Relaxed surfaces of MnCo5Ge3 (P63/mcm)

Miller indices refer to the conventional cell with roughly a = 7.0 Å, c = 5.0 Å. A slab's termination, or an adsorbate's site, needn't be the most stable one. Unless it was free, the lattice is the bulk crystal's, which may come from another functional.

A (10-10) slab with OH added as an adsorbate (40 Co, 24 Ge, 1 H, 8 Mn and 1 O atoms, net moment 8.7 μB), relaxed in r2SCAN with the first 36 atoms held:
74
Lattice="5.0129 6.9525 0 -5.0129 6.9525 0 0 0 24.5235" pbc="T T F"
Ge 1.216 2.07 5.775
Ge -1.216 4.883 5.775
Ge 1.216 9.022 5.775
Ge -1.216 11.836 5.775
Co -1.281 2.433 5.913
Co 1.281 4.519 5.913
Co -1.281 9.386 5.913
Co 1.281 11.472 5.913
Co -2.506 6.953 6.142
Co 2.506 6.953 6.142
Co 0 0 6.171
Co 0 6.953 6.171
Mn -2.506 3.476 7.865
Mn 2.506 3.476 7.865
Mn 0 3.476 7.984
Ge -3.786 5.859 7.973
Ge 1.227 5.859 7.973
Ge -1.227 8.046 7.973
Ge 3.786 8.046 7.973
Mn 0 10.429 7.984
Co -1.273 5.709 8.059
Co 3.74 5.709 8.059
Co -3.74 8.196 8.059
Co 1.273 8.196 8.059
Co -1.253 2.367 9.923
Co 1.253 4.586 9.923
Co -1.253 9.319 9.923
Co 1.253 11.538 9.923
Co 0 0 10.008
Co -2.506 6.953 10.008
Co 0 6.953 10.008
Co 2.506 6.953 10.008
Ge 1.253 2.257 10.112
Ge -1.253 4.695 10.112
Ge 1.253 9.21 10.112
Ge -1.253 11.648 10.112
Co -0.002 3.474 11.903
Ge -3.559 5.764 11.909
Ge 1.341 5.753 11.898
Ge -1.325 8.124 11.884
Ge 3.586 8.161 11.933
Co -2.496 3.471 12.01
Co 2.506 3.507 12.018
Co 0.007 10.404 11.965
Co -1.101 5.831 12.174
Co 4.043 5.865 12.154
Co -4.024 8.048 12.164
Co 1.16 8.05 12.157
Co 0.981 4.7 13.941
Co -1.213 9.147 13.939
Co -1.026 2.278 13.98
Co 1.188 11.702 13.961
Ge 1.374 2.38 14.081
Ge -1.399 4.583 14.102
Mn 2.483 6.951 14.116
Ge 1.272 9.347 14.07
Ge -1.304 11.496 14.052
Mn -2.522 6.958 14.163
Mn -0.033 6.96 14.191
Mn 5.002 6.961 14.161
Co 2.484 3.5 15.858
Co -0.028 10.429 15.855
Co 2.454 10.4 15.94
Co 0.02 3.442 16.108
Co 3.672 5.848 16.107
Co 1.286 8.028 16.143
Ge -3.917 5.598 16.209
Ge 1.262 5.596 16.183
Co -1.36 5.982 16.211
Co -3.718 8.03 16.169
Ge 3.768 8.261 16.205
Ge -1.243 8.392 16.282
O -1.341 4.288 17.321
H -1.497 4.073 18.243

A (10-10) slab (40 Co, 24 Ge and 8 Mn atoms, net moment 8.1 μB), relaxed in r2SCAN with the first 36 atoms held:
72
Lattice="5.0129 6.9525 0 -5.0129 6.9525 0 0 0 24.5235" pbc="T T F"
Ge 1.216 2.07 5.775
Ge -1.216 4.883 5.775
Ge 1.216 9.022 5.775
Ge -1.216 11.836 5.775
Co -1.281 2.433 5.913
Co 1.281 4.519 5.913
Co -1.281 9.386 5.913
Co 1.281 11.472 5.913
Co -2.506 6.953 6.142
Co 2.506 6.953 6.142
Co 0 0 6.171
Co 0 6.953 6.171
Mn -2.506 3.476 7.865
Mn 2.506 3.476 7.865
Mn 0 3.476 7.984
Ge -3.786 5.859 7.973
Ge 1.227 5.859 7.973
Ge -1.227 8.046 7.973
Ge 3.786 8.046 7.973
Mn 0 10.429 7.984
Co -1.273 5.709 8.059
Co 3.74 5.709 8.059
Co -3.74 8.196 8.059
Co 1.273 8.196 8.059
Co -1.253 2.367 9.923
Co 1.253 4.586 9.923
Co -1.253 9.319 9.923
Co 1.253 11.538 9.923
Co 0 0 10.008
Co -2.506 6.953 10.008
Co 0 6.953 10.008
Co 2.506 6.953 10.008
Ge 1.253 2.257 10.112
Ge -1.253 4.695 10.112
Ge 1.253 9.21 10.112
Ge -1.253 11.648 10.112
Co -0.053 3.498 11.905
Ge -3.634 5.789 11.875
Ge 1.318 5.756 11.893
Ge -1.299 8.134 11.88
Ge 3.608 8.141 11.894
Co 0.036 10.409 11.944
Co 2.49 3.498 11.977
Co 2.501 10.423 12
Co -1.166 5.828 12.173
Co 3.983 5.858 12.17
Co -4.037 8.07 12.181
Co 1.21 8.069 12.159
Co -1.067 2.262 13.93
Co 0.984 4.728 13.941
Co -1.24 9.184 13.915
Co 1.151 11.702 13.905
Ge 1.337 2.399 14.077
Ge -1.409 4.59 14.111
Mn -0.062 6.973 14.108
Mn 2.453 6.967 14.146
Ge 1.232 9.363 14.076
Ge -1.337 11.524 14.061
Mn -2.553 6.967 14.159
Mn 4.976 6.967 14.169
Co 2.454 3.522 15.826
Co 2.464 10.415 15.835
Co -0.051 10.451 15.87
Co -0.037 3.478 16.039
Co -1.315 5.944 16.149
Co 3.67 5.894 16.132
Co 1.218 8.012 16.12
Ge -3.814 5.536 16.23
Ge 1.186 5.569 16.244
Co -3.761 8.024 16.153
Ge -1.285 8.409 16.242
Ge 3.725 8.354 16.223

A (10-10) slab with O added as an adsorbate (20 Co, 12 Ge, 4 Mn and 1 O atoms, net moment 23.2 μB), relaxed in RPBE with the first 24 atoms held:
37
Lattice="5.1012 0 0 0 7.0644 0 0 0 24.6269" pbc="T T F"
Ge 1.275 2.091 5.748
Ge 3.826 4.973 5.748
Co 3.826 2.507 5.907
Co 1.275 4.557 5.907
Co 0 0 6.158
Co 2.551 0 6.158
Mn 0 3.532 7.855
Mn 2.551 3.532 7.855
Ge 3.826 1.14 7.953
Ge 1.275 5.925 7.953
Co 1.275 1.255 8.071
Co 3.826 5.809 8.071
Co 0 0 10.031
Co 2.551 0 10.031
Co 3.826 2.367 9.952
Co 1.275 4.697 9.952
Ge 1.275 2.333 10.119
Ge 3.826 4.732 10.119
Ge 3.826 1.242 12.008
Ge 1.275 5.822 12.008
Co 1.275 1.115 12.121
Co 0 3.532 12.071
Co 2.551 3.532 12.071
Co 3.826 5.95 12.121
Co 3.826 2.306 14.062
Ge 1.275 2.386 14.111
Ge 3.826 4.651 14.112
Co 1.275 4.777 14.128
Mn 2.551 0.002 14.179
Mn 5.1 0.002 14.179
Co 0 3.45 15.987
Co 2.551 3.45 15.987
Co 3.826 6.034 16.101
Co 1.275 1.03 16.178
Ge 3.826 1.397 16.311
Ge 1.275 5.747 16.367
O 1.275 4.064 17.271

A (10-10) slab with O added as an adsorbate (20 Co, 12 Ge, 4 Mn and 1 O atoms, net moment 16.1 μB), relaxed in RPBE with the first 24 atoms held:
37
Lattice="5.1012 0 0 0 7.0644 0 0 0 24.6269" pbc="T T F"
Ge 1.275 2.091 5.748
Ge 3.826 4.973 5.748
Co 3.826 2.507 5.907
Co 1.275 4.557 5.907
Co 0 0 6.158
Co 2.551 0 6.158
Mn 0 3.532 7.855
Mn 2.551 3.532 7.855
Ge 3.826 1.14 7.953
Ge 1.275 5.925 7.953
Co 1.275 1.255 8.071
Co 3.826 5.809 8.071
Co 0 0 10.031
Co 2.551 0 10.031
Co 3.826 2.367 9.952
Co 1.275 4.697 9.952
Ge 1.275 2.333 10.119
Ge 3.826 4.732 10.119
Ge 3.826 1.242 12.008
Ge 1.275 5.822 12.008
Co 1.275 1.115 12.121
Co 0 3.532 12.071
Co 2.551 3.532 12.071
Co 3.826 5.95 12.121
Co 3.826 2.309 14.106
Ge 1.275 2.371 14.12
Co 1.275 4.724 14.094
Ge 3.826 4.665 14.069
Mn 2.551 7.055 14.18
Mn 5.1 7.055 14.18
Co 0.012 3.542 16.085
Co 2.539 3.542 16.085
Co 1.275 1.099 16.164
Ge 1.275 5.77 16.234
Co 3.826 5.799 16.187
Ge 3.826 1.22 16.278
O 3.826 4.246 17.272

A (10-10) slab with O added as an adsorbate (20 Co, 12 Ge, 4 Mn and 1 O atoms, net moment 18.6 μB), relaxed in RPBE with the first 24 atoms held:
37
Lattice="5.1012 0 0 0 7.0644 0 0 0 24.6269" pbc="T T F"
Ge 3.826 1.433 5.792
Ge 1.275 5.631 5.792
Co 1.275 1.016 5.943
Co 3.826 6.048 5.943
Co 0 3.532 6.145
Co 2.551 3.532 6.145
Mn 0 0 7.914
Mn 2.551 0 7.914
Ge 1.275 2.38 7.999
Ge 3.826 4.685 7.999
Co 3.826 2.318 8.065
Co 1.275 4.746 8.065
Co 1.275 1.115 10.006
Co 3.826 5.95 10.006
Ge 3.826 1.242 10.119
Co 0 3.532 10.056
Co 2.551 3.532 10.056
Ge 1.275 5.822 10.119
Ge 1.275 2.333 12.008
Ge 3.826 4.732 12.008
Co 0 0 12.095
Co 2.551 0 12.095
Co 3.826 2.367 12.175
Co 1.275 4.697 12.175
Co 1.275 1.255 14.086
Co 3.826 5.848 14.08
Ge 1.275 5.953 14.118
Ge 3.826 1.157 14.179
Mn 0.004 3.547 14.224
Mn 2.547 3.547 14.224
Co 2.558 7.053 16.079
Co 5.094 7.053 16.079
Co 3.826 2.444 16.23
Co 1.275 4.745 16.229
Ge 1.275 2.271 16.304
Ge 3.826 4.853 16.269
O 1.275 6.345 17.27

A (10-10) slab with CO added as an adsorbate (1 C, 20 Co, 12 Ge, 4 Mn and 1 O atoms, net moment 23.1 μB), relaxed in RPBE with the first 24 atoms held:
38
Lattice="5.1012 0 0 0 7.0644 0 0 0 24.6269" pbc="T T F"
Ge 1.275 2.091 5.748
Ge 3.826 4.973 5.748
Co 3.826 2.507 5.907
Co 1.275 4.557 5.907
Co 0 0 6.158
Co 2.551 0 6.158
Mn 0 3.532 7.855
Mn 2.551 3.532 7.855
Ge 3.826 1.14 7.953
Ge 1.275 5.925 7.953
Co 1.275 1.255 8.071
Co 3.826 5.809 8.071
Co 0 0 10.031
Co 2.551 0 10.031
Co 3.826 2.367 9.952
Co 1.275 4.697 9.952
Ge 1.275 2.333 10.119
Ge 3.826 4.732 10.119
Ge 3.826 1.242 12.008
Ge 1.275 5.822 12.008
Co 1.275 1.115 12.121
Co 0 3.532 12.071
Co 2.551 3.532 12.071
Co 3.826 5.95 12.121
Co 3.827 2.319 14.062
Ge 1.276 2.364 14.15
Co 1.278 4.714 14.057
Ge 3.828 4.684 14.112
Mn 0.006 7.056 14.191
Mn 2.548 7.058 14.19
Co 2.578 3.582 16.045
Co 5.079 3.583 16.041
Co 1.277 1.051 16.194
Co 3.828 5.941 16.242
Ge 3.827 1.367 16.29
Ge 1.278 5.697 16.252
C 3.827 4.276 17.4
O 3.84 4.291 18.596

A (10-10) slab with CO added as an adsorbate (1 C, 20 Co, 12 Ge, 4 Mn and 1 O atoms, net moment 20.4 μB), relaxed in RPBE with the first 24 atoms held:
38
Lattice="5.1012 0 0 0 7.0644 0 0 0 24.6269" pbc="T T F"
Ge 1.275 2.091 5.748
Ge 3.826 4.973 5.748
Co 3.826 2.507 5.907
Co 1.275 4.557 5.907
Co 0 0 6.158
Co 2.551 0 6.158
Mn 0 3.532 7.855
Mn 2.551 3.532 7.855
Ge 3.826 1.14 7.953
Ge 1.275 5.925 7.953
Co 1.275 1.255 8.071
Co 3.826 5.809 8.071
Co 0 0 10.031
Co 2.551 0 10.031
Co 3.826 2.367 9.952
Co 1.275 4.697 9.952
Ge 1.275 2.333 10.119
Ge 3.826 4.732 10.119
Ge 3.826 1.242 12.008
Ge 1.275 5.822 12.008
Co 1.275 1.115 12.121
Co 0 3.532 12.071
Co 2.551 3.532 12.071
Co 3.826 5.95 12.121
Co 3.906 2.348 14.053
Ge 1.315 2.375 14.149
Co 1.196 4.716 14.053
Ge 3.787 4.688 14.148
Mn 0.001 -0.001 14.188
Mn 2.552 0 14.17
Co 2.551 3.532 15.966
Co 1.261 1.037 16.19
Ge 3.8 1.399 16.243
Co 5.099 3.537 16.212
Ge 1.307 5.665 16.243
Co 3.844 6.027 16.189
C 5.075 3.548 17.955
O 5.058 3.557 19.119

A (10-10) slab with CO added as an adsorbate (1 C, 20 Co, 12 Ge, 4 Mn and 1 O atoms, net moment 18.2 μB), relaxed in RPBE with the first 24 atoms held:
38
Lattice="5.1012 0 0 0 7.0644 0 0 0 24.6269" pbc="T T F"
Ge 3.826 1.433 5.792
Ge 1.275 5.631 5.792
Co 1.275 1.016 5.943
Co 3.826 6.048 5.943
Co 0 3.532 6.145
Co 2.551 3.532 6.145
Mn 0 0 7.914
Mn 2.551 0 7.914
Ge 1.275 2.38 7.999
Ge 3.826 4.685 7.999
Co 3.826 2.318 8.065
Co 1.275 4.746 8.065
Co 1.275 1.115 10.006
Co 3.826 5.95 10.006
Ge 3.826 1.242 10.119
Co 0 3.532 10.056
Co 2.551 3.532 10.056
Ge 1.275 5.822 10.119
Ge 1.275 2.333 12.008
Ge 3.826 4.732 12.008
Co 0 0 12.095
Co 2.551 0 12.095
Co 3.826 2.367 12.175
Co 1.275 4.697 12.175
Co 1.275 1.247 14.044
Co 3.826 5.835 14.049
Ge 3.826 1.18 14.22
Mn 0 3.546 14.246
Mn 2.55 3.546 14.246
Ge 1.275 5.932 14.164
Co 0.005 7.051 15.981
Co 2.545 7.051 15.981
Co 1.275 4.593 16.202
Ge 1.275 2.136 16.273
Co 3.826 2.513 16.435
Ge 3.826 4.955 16.358
C 3.826 2.03 18.134
O 3.826 1.744 19.259
